Relaxed structures: Pm-3m SrZrO3(110) on Fm-3m Li2O(111)

3 cells of SrZrO3(110) on 8 of Li2O(111), with [1-10] along [1-21]; the film is strained by +4.0% and −4.5% in the plane and +1.1% along its normal. The learned potential PET-MAD placed the film on the substrate, for up to three pairs of terminations. DFT then relaxed up to 6 Å on each side of the interface, with the rest of the substrate held and the rest of the film rigid, and the same atoms of each slab alone.

The strained slab of Pm-3m SrZrO3(110) alone (63 O, 21 Sr and 21 Zr atoms), relaxed in r2SCAN+rVV10:
105
Lattice="0 5.5906 0 -12.9109 0 0 0 0 33.6" pbc="T T F"
O -10.71 1.972 7.051
O -6.407 1.971 7.051
O -2.103 1.972 7.051
Sr -12.863 3.013 7.928
Sr -8.559 3.013 7.928
Sr -4.255 3.013 7.928
O -12.863 0.06 8.013
O -8.559 0.062 8.016
O -4.255 0.061 8.015
Zr -10.712 0.344 8.069
Zr -6.407 0.344 8.069
Zr -2.104 0.344 8.068
O -10.711 4.004 9.057
O -6.407 4.004 9.057
O -2.104 4.004 9.058
O -10.713 1.194 9.83
O -6.407 1.193 9.831
O -2.103 1.194 9.83
Zr -10.712 3.054 10.837
Zr -6.408 3.054 10.837
Zr -2.104 3.054 10.837
O -12.863 3.052 10.878
O -8.559 3.05 10.877
O -4.256 3.051 10.877
Sr -12.864 0.315 11.049
Sr -8.56 0.315 11.047
Sr -4.256 0.315 11.048
O -10.711 1.651 12.363
O -6.408 1.651 12.363
O -2.104 1.651 12.363
O -10.711 4.447 12.363
O -6.408 4.447 12.363
O -2.104 4.447 12.363
O -12.863 0.254 13.842
Zr -10.711 0.254 13.842
O -8.559 0.254 13.842
Zr -6.408 0.254 13.842
O -4.256 0.254 13.842
Zr -2.104 0.254 13.842
Sr -12.863 3.049 13.842
Sr -8.559 3.049 13.842
Sr -4.256 3.049 13.842
O -10.711 1.651 15.321
O -6.408 1.651 15.321
O -2.104 1.651 15.321
O -10.711 4.447 15.321
O -6.408 4.447 15.321
O -2.104 4.447 15.321
Sr -12.863 0.254 16.8
Sr -8.559 0.254 16.8
Sr -4.256 0.254 16.8
O -12.863 3.049 16.8
Zr -10.711 3.049 16.8
O -8.559 3.049 16.8
Zr -6.408 3.049 16.8
O -4.256 3.049 16.8
Zr -2.104 3.049 16.8
O -10.711 1.651 18.279
O -6.408 1.651 18.279
O -2.104 1.651 18.279
O -10.711 4.447 18.279
O -6.408 4.447 18.279
O -2.104 4.447 18.279
O -12.863 0.254 19.758
Zr -10.711 0.254 19.758
O -8.559 0.254 19.758
Zr -6.408 0.254 19.758
O -4.256 0.254 19.758
Zr -2.104 0.254 19.758
Sr -12.863 3.049 19.758
Sr -8.559 3.049 19.758
Sr -4.256 3.049 19.758
O -10.711 1.651 21.237
O -6.408 1.651 21.237
O -2.104 1.651 21.237
O -10.711 4.447 21.237
O -6.408 4.447 21.237
O -2.104 4.447 21.237
Sr -12.862 0.33 22.55
Sr -8.558 0.33 22.55
Sr -4.255 0.33 22.55
O -12.862 3.034 22.724
O -8.558 3.034 22.724
O -4.255 3.034 22.724
Zr -10.71 3.056 22.766
Zr -6.406 3.056 22.766
Zr -2.103 3.056 22.766
O -10.711 1.193 23.774
O -6.408 1.193 23.774
O -2.104 1.193 23.774
O -10.71 4.016 24.536
O -6.406 4.016 24.536
O -2.103 4.016 24.536
Zr -10.712 0.354 25.541
Zr -6.408 0.354 25.541
Zr -2.104 0.354 25.541
O -12.86 0.065 25.609
O -8.556 0.065 25.609
O -4.252 0.065 25.609
Sr -12.863 3.019 25.659
Sr -8.559 3.019 25.659
Sr -4.255 3.019 25.659
O -10.707 2.001 26.538
O -6.404 2.001 26.538
O -2.1 2.001 26.538
